Relaxed structures: R-3m Bi2Te3(0001) on Pnnm InS(010)

2 cells of Bi2Te3(0001) on 2 of InS(010), with [1-210] along [100]; the film is strained by +3.9% and +2.1% in the plane and −3.9% along its normal. The learned potential PET-MAD placed the film on the substrate, for up to three pairs of terminations. DFT then relaxed up to 6 Å on each side of the interface, with the rest of the substrate held and the rest of the film rigid, and the same atoms of each slab alone.

The interface (12 Bi, 20 In, 20 S and 18 Te atoms), relaxed in r2SCAN+rVV10:
70
Lattice="0 4.4877 0 -7.9088 0 0 0 0 69.12" pbc="T T F"
S -5.947 1.84 6.614
S -1.993 1.84 6.614
In -3.974 0.785 7.599
In -0.019 0.785 7.599
In -7.908 3.924 10.026
In -3.953 3.924 10.026
S -5.932 2.329 10.361
S -1.977 2.329 10.361
S -3.954 0.085 12.458
S 0 0.085 12.458
In -5.932 1.684 12.819
In -1.977 1.684 12.819
In -5.932 2.804 15.369
In -1.977 2.804 15.369
S -3.954 4.403 15.729
S 0 4.403 15.729
S -5.932 2.159 17.808
S -1.977 2.159 17.808
In -3.954 0.56 18.169
In 0 0.56 18.169
In -3.954 3.928 20.719
In 0 3.928 20.719
S -5.932 2.328 21.079
S -1.977 2.328 21.079
S -3.954 0.085 23.158
S 0 0.085 23.158
In -5.932 1.684 23.518
In -1.977 1.684 23.518
In -5.932 2.804 26.069
In -1.977 2.804 26.069
S -3.954 4.403 26.429
S 0 4.403 26.429
S -5.934 2.164 28.52
S -1.982 2.164 28.519
In -3.957 0.563 28.873
In -0.004 0.569 28.857
In -0.038 3.606 31.214
In -3.985 3.684 31.297
S -5.968 2.539 32.175
S -2.009 2.517 32.171
Te -0.026 1.779 35.035
Te -3.972 4.145 34.983
Bi -5.33 1.84 36.629
Bi -1.376 4.084 36.663
Te -2.681 1.807 38.642
Te -6.626 4.113 38.622
Bi -0.068 1.837 40.628
Bi -4.022 4.081 40.628
Te -5.35 1.837 42.275
Te -1.396 4.081 42.275
Te -2.676 1.838 45.156
Te -6.63 4.081 45.156
Bi -0.048 1.837 46.802
Bi -4.002 4.081 46.802
Te -5.33 1.836 48.772
Te -1.376 4.08 48.772
Bi -2.704 1.837 50.742
Bi -6.658 4.081 50.742
Te -0.078 1.837 52.388
Te -4.032 4.081 52.388
Te -5.312 1.838 55.27
Te -1.358 4.081 55.27
Bi -2.684 1.837 56.916
Bi -6.638 4.081 56.916
Te -0.071 1.84 58.886
Te -4.026 4.084 58.886
Bi -5.361 1.84 60.9
Bi -1.407 4.083 60.9
Te -2.74 1.84 62.539
Te -6.694 4.084 62.539

The strained slab of R-3m Bi2Te3(0001) alone (12 Bi and 18 Te atoms), relaxed in r2SCAN+rVV10:
30
Lattice="0 4.4877 0 -7.9088 0 0 0 0 40.96" pbc="T T F"
Te -0.033 1.839 6.712
Te -3.988 4.082 6.712
Bi -5.314 1.839 8.353
Bi -1.36 4.083 8.353
Te -2.695 1.838 10.339
Te -6.649 4.082 10.339
Bi -0.084 1.838 12.334
Bi -4.038 4.082 12.334
Te -5.366 1.837 13.98
Te -1.412 4.081 13.98
Te -2.692 1.838 16.862
Te -6.646 4.082 16.862
Bi -0.064 1.837 18.508
Bi -4.018 4.081 18.508
Te -5.346 1.837 20.477
Te -1.392 4.081 20.477
Bi -2.72 1.838 22.448
Bi -6.674 4.082 22.448
Te -0.094 1.837 24.094
Te -4.048 4.081 24.094
Te -5.328 1.838 26.976
Te -1.374 4.082 26.976
Bi -2.7 1.837 28.622
Bi -6.654 4.081 28.622
Te -0.087 1.84 30.592
Te -4.042 4.084 30.592
Bi -5.378 1.84 32.606
Bi -1.423 4.084 32.606
Te -2.756 1.841 34.245
Te -6.71 4.085 34.245
